Relaxed structures: P42/mnm MoO2(001) on I4/m Nb5Se4(110)

4 cells of MoO2(001) on 4 of Nb5Se4(110), with [110] along [001]; the film is strained by +0.8% and −0.8% in the plane and +0.4% along its normal. The learned potential PET-MAD placed the film on the substrate, for up to three pairs of terminations. DFT then relaxed up to 6 Å on each side of the interface, with the rest of the substrate held and the rest of the film rigid, and the same atoms of each slab alone.

The interface (36 Mo, 40 Nb, 72 O and 32 Se atoms), relaxed in r2SCAN+rVV10:
180
Lattice="-6.8886 0 0 0 -14.0067 0 0 0 38.4" pbc="T T F"
Se -3.445 -8.496 6.914
Se 0 -8.496 6.914
Se -5.167 -1.493 6.914
Se -1.722 -1.493 6.914
Nb -3.444 -13.512 7.343
Nb 0 -13.512 7.343
Nb -5.166 -6.509 7.343
Nb -1.722 -6.509 7.343
Se -5.165 -11.56 7.609
Se -1.721 -11.56 7.609
Se -6.887 -4.557 7.609
Se -3.443 -4.557 7.609
Nb -5.165 -9.305 8.857
Nb -1.721 -9.305 8.857
Nb -6.887 -2.301 8.857
Nb -3.443 -2.301 8.857
Nb -6.888 -7.063 9.327
Nb -3.443 -7.063 9.327
Nb -5.166 -0.059 9.327
Nb -1.721 -0.059 9.327
Nb -3.444 -11.764 9.709
Nb 0 -11.764 9.709
Nb -5.166 -4.76 9.709
Nb -1.722 -4.76 9.709
Se -3.444 -9.415 10.902
Se 0 -9.415 10.902
Se -5.166 -2.411 10.902
Se -1.722 -2.411 10.902
Nb -5.166 -7.485 11.525
Nb -1.722 -7.485 11.525
Nb -3.444 -0.481 11.525
Nb 0 -0.481 11.525
Se -5.166 -12.44 11.653
Se -1.722 -12.44 11.653
Se -3.444 -5.437 11.653
Se 0 -5.437 11.653
Se -5.166 -8.57 13.894
Se -1.722 -8.57 13.894
Se -3.444 -1.567 13.894
Se 0 -1.567 13.894
Nb -5.166 -13.525 14.022
Nb -1.722 -13.525 14.022
Nb -3.444 -6.522 14.022
Nb 0 -6.522 14.022
Se -3.49 -11.611 14.714
Se -0.032 -11.594 14.662
Se -5.123 -4.604 14.704
Se -1.691 -4.595 14.667
Nb -6.871 -9.232 15.812
Nb -3.384 -9.227 15.83
Nb -5.229 -2.226 15.828
Nb -1.741 -2.229 15.81
Nb -3.509 -13.982 16.266
Nb -0.089 -13.984 16.254
Nb -5.1 -6.975 16.267
Nb -1.636 -6.981 16.256
Nb -5.292 -11.721 16.738
Nb -1.74 -11.735 16.694
Nb -6.859 -4.732 16.696
Nb -3.337 -4.718 16.734
Se -5.05 -9.346 17.877
Se -3.567 -2.336 17.875
Se -1.577 -9.389 17.952
Se -0.15 -2.394 17.951
Nb -6.677 -7.413 18.505
Nb -1.925 -0.41 18.495
Se -3.636 -12.449 18.627
Nb -3.183 -7.407 18.587
Se -4.985 -5.43 18.637
Nb -5.457 -0.404 18.597
Se -0.183 -12.365 18.67
Se -1.549 -5.369 18.655
O -2.018 -0.427 20.545
O -6.625 -7.436 20.552
O -2.57 -7.397 20.629
O -6.074 -0.42 20.637
O -2.712 -10.775 20.746
Mo -4.64 -7.303 20.668
O -5.939 -3.755 20.745
Mo -4 -0.297 20.672
Mo -0.845 -10.832 20.767
O -5.862 -10.696 20.759
Mo -0.92 -3.83 20.759
O -2.789 -3.717 20.752
O -4.227 -12.805 21.92
O -4.45 -5.804 21.923
O -0.801 -12.355 21.988
Mo -4.31 -10.768 22.025
O -0.939 -9.301 22.041
O -4.425 -8.77 21.974
Mo -1.081 -7.357 22.031
O -0.928 -5.349 21.991
Mo -4.344 -3.764 22.029
O -0.854 -2.303 22.043
O -4.192 -1.775 21.98
Mo -0.676 -0.363 22.03
O -6.347 -7.33 23.243
O -2.3 -0.278 23.238
O -5.842 -10.796 23.317
O -2.784 -10.829 23.324
O -2.809 -3.85 23.32
O -5.867 -3.769 23.328
Mo -0.87 -10.833 23.376
O -2.517 -7.281 23.354
Mo -0.894 -3.83 23.388
O -6.131 -0.334 23.354
Mo -4.426 -7.289 23.482
Mo -4.222 -0.288 23.476
Mo -4.318 -10.801 24.56
Mo -0.926 -7.319 24.576
Mo -4.331 -3.795 24.564
Mo -0.835 -0.314 24.574
O -4.329 -12.754 24.692
O -0.827 -12.364 24.689
O -0.928 -9.273 24.687
O -4.319 -8.85 24.686
O -4.403 -5.749 24.697
O -0.857 -5.363 24.692
O -0.912 -2.266 24.689
O -4.25 -1.847 24.687
O -2.83 -10.871 26.003
O -5.82 -10.752 26.002
Mo -0.88 -10.809 26
O -6.275 -7.369 26.003
Mo -4.325 -7.308 26
O -2.376 -7.25 26.002
O -2.83 -3.867 26.003
Mo -0.88 -3.806 26
O -5.82 -3.748 26.002
O -6.275 -0.366 26.003
Mo -4.325 -0.304 26
O -2.376 -0.247 26.002
O -4.361 -12.801 27.408
O -0.847 -12.325 27.409
O -0.916 -9.299 27.408
O -4.292 -8.823 27.409
O -4.361 -5.797 27.408
O -0.847 -5.321 27.409
O -0.916 -2.296 27.408
O -4.292 -1.82 27.409
Mo -4.325 -10.813 27.578
Mo -0.881 -7.311 27.578
Mo -4.325 -3.81 27.578
Mo -0.881 -0.308 27.578
O -5.837 -10.786 28.818
O -2.814 -10.844 28.82
Mo -0.881 -10.813 28.804
O -6.258 -7.342 28.82
Mo -4.325 -7.311 28.804
O -2.393 -7.284 28.818
O -5.837 -3.782 28.818
O -2.814 -3.841 28.82
Mo -0.881 -3.809 28.804
O -6.258 -0.339 28.82
Mo -4.325 -0.308 28.804
O -2.393 -0.281 28.818
O -4.348 -12.763 30.106
O -0.86 -12.363 30.108
O -0.904 -9.261 30.106
O -4.304 -8.861 30.108
O -4.348 -5.76 30.106
O -0.86 -5.36 30.108
O -0.904 -2.258 30.106
O -4.304 -1.858 30.108
Mo -4.325 -10.811 30.151
Mo -0.881 -7.31 30.151
Mo -4.325 -3.808 30.151
Mo -0.881 -0.306 30.151
Mo -0.883 -10.812 31.241
Mo -4.327 -7.311 31.241
Mo -0.883 -3.809 31.241
Mo -4.327 -0.307 31.241
O -5.928 -10.796 31.506
O -2.727 -10.825 31.509
O -6.172 -7.324 31.509
O -2.484 -7.295 31.506
O -5.928 -3.793 31.506
O -2.727 -3.822 31.509
O -6.172 -0.32 31.509
O -2.484 -0.291 31.506

The strained slab of P42/mnm MoO2(001) alone (36 Mo and 72 O atoms), relaxed in r2SCAN+rVV10:
108
Lattice="-6.8886 0 0 0 -14.0067 0 0 0 24" pbc="T T F"
O -2.783 -10.773 6.548
O -5.996 -10.75 6.548
O -6.227 -7.273 6.548
O -2.551 -7.249 6.548
O -2.783 -3.77 6.548
O -5.996 -3.748 6.548
O -6.228 -0.27 6.548
O -2.551 -0.247 6.549
Mo -0.945 -10.763 6.791
Mo -4.389 -7.262 6.791
Mo -0.945 -3.76 6.79
Mo -4.389 -0.258 6.791
O -4.407 -12.723 7.939
O -0.926 -12.305 7.939
Mo -4.389 -10.763 7.946
O -0.964 -9.222 7.939
O -4.371 -8.803 7.939
Mo -0.945 -7.261 7.946
O -4.407 -5.72 7.939
O -0.926 -5.301 7.939
Mo -4.389 -3.76 7.946
O -0.963 -2.218 7.939
O -4.37 -1.8 7.939
Mo -0.945 -0.258 7.946
O -2.878 -10.791 9.232
O -5.901 -10.738 9.232
O -6.322 -7.289 9.232
O -2.456 -7.236 9.232
O -2.878 -3.788 9.232
O -5.901 -3.734 9.232
O -6.322 -0.286 9.232
O -2.456 -0.232 9.232
Mo -0.945 -10.763 9.323
Mo -4.389 -7.261 9.323
Mo -0.945 -3.76 9.323
Mo -4.389 -0.258 9.323
Mo -4.389 -10.763 10.492
Mo -0.945 -7.261 10.492
Mo -4.389 -3.759 10.492
Mo -0.945 -0.258 10.492
O -4.427 -12.726 10.614
O -0.908 -12.303 10.614
O -0.983 -9.224 10.615
O -4.352 -8.801 10.614
O -4.427 -5.722 10.614
O -0.907 -5.3 10.614
O -0.982 -2.221 10.615
O -4.352 -1.798 10.614
O -2.895 -10.824 11.96
Mo -0.945 -10.763 11.958
O -5.884 -10.705 11.96
O -6.339 -7.322 11.96
Mo -4.389 -7.261 11.958
O -2.44 -7.203 11.96
O -2.895 -3.821 11.96
Mo -0.945 -3.76 11.958
O -5.884 -3.702 11.96
O -6.339 -0.319 11.96
Mo -4.389 -0.258 11.958
O -2.44 -0.2 11.96
O -4.425 -12.754 13.366
O -0.912 -12.278 13.367
O -0.981 -9.252 13.366
O -4.356 -8.776 13.367
O -4.425 -5.751 13.366
O -0.912 -5.275 13.367
O -0.981 -2.249 13.366
O -4.356 -1.773 13.367
Mo -4.39 -10.767 13.536
Mo -0.946 -7.265 13.536
Mo -4.39 -3.763 13.536
Mo -0.946 -0.262 13.536
O -2.879 -10.797 14.778
Mo -0.945 -10.766 14.762
O -5.902 -10.739 14.776
O -6.323 -7.296 14.778
Mo -4.389 -7.265 14.762
O -2.457 -7.237 14.776
O -2.879 -3.794 14.778
Mo -0.945 -3.763 14.762
O -5.902 -3.736 14.776
O -6.323 -0.292 14.778
Mo -4.389 -0.261 14.762
O -2.457 -0.234 14.776
O -4.413 -12.716 16.064
O -0.924 -12.316 16.066
Mo -4.389 -10.765 16.109
O -0.968 -9.215 16.064
O -4.369 -8.815 16.066
Mo -0.945 -7.263 16.109
O -4.413 -5.713 16.064
O -0.924 -5.313 16.066
Mo -4.389 -3.761 16.109
O -0.968 -2.211 16.064
O -4.369 -1.811 16.066
Mo -0.945 -0.26 16.109
Mo -0.947 -10.766 17.199
Mo -4.391 -7.264 17.199
Mo -0.947 -3.763 17.199
Mo -4.391 -0.261 17.199
O -2.792 -10.779 17.467
O -5.993 -10.75 17.464
O -6.236 -7.277 17.467
O -2.548 -7.248 17.464
O -2.792 -3.776 17.467
O -5.993 -3.746 17.464
O -6.236 -0.274 17.467
O -2.548 -0.245 17.464
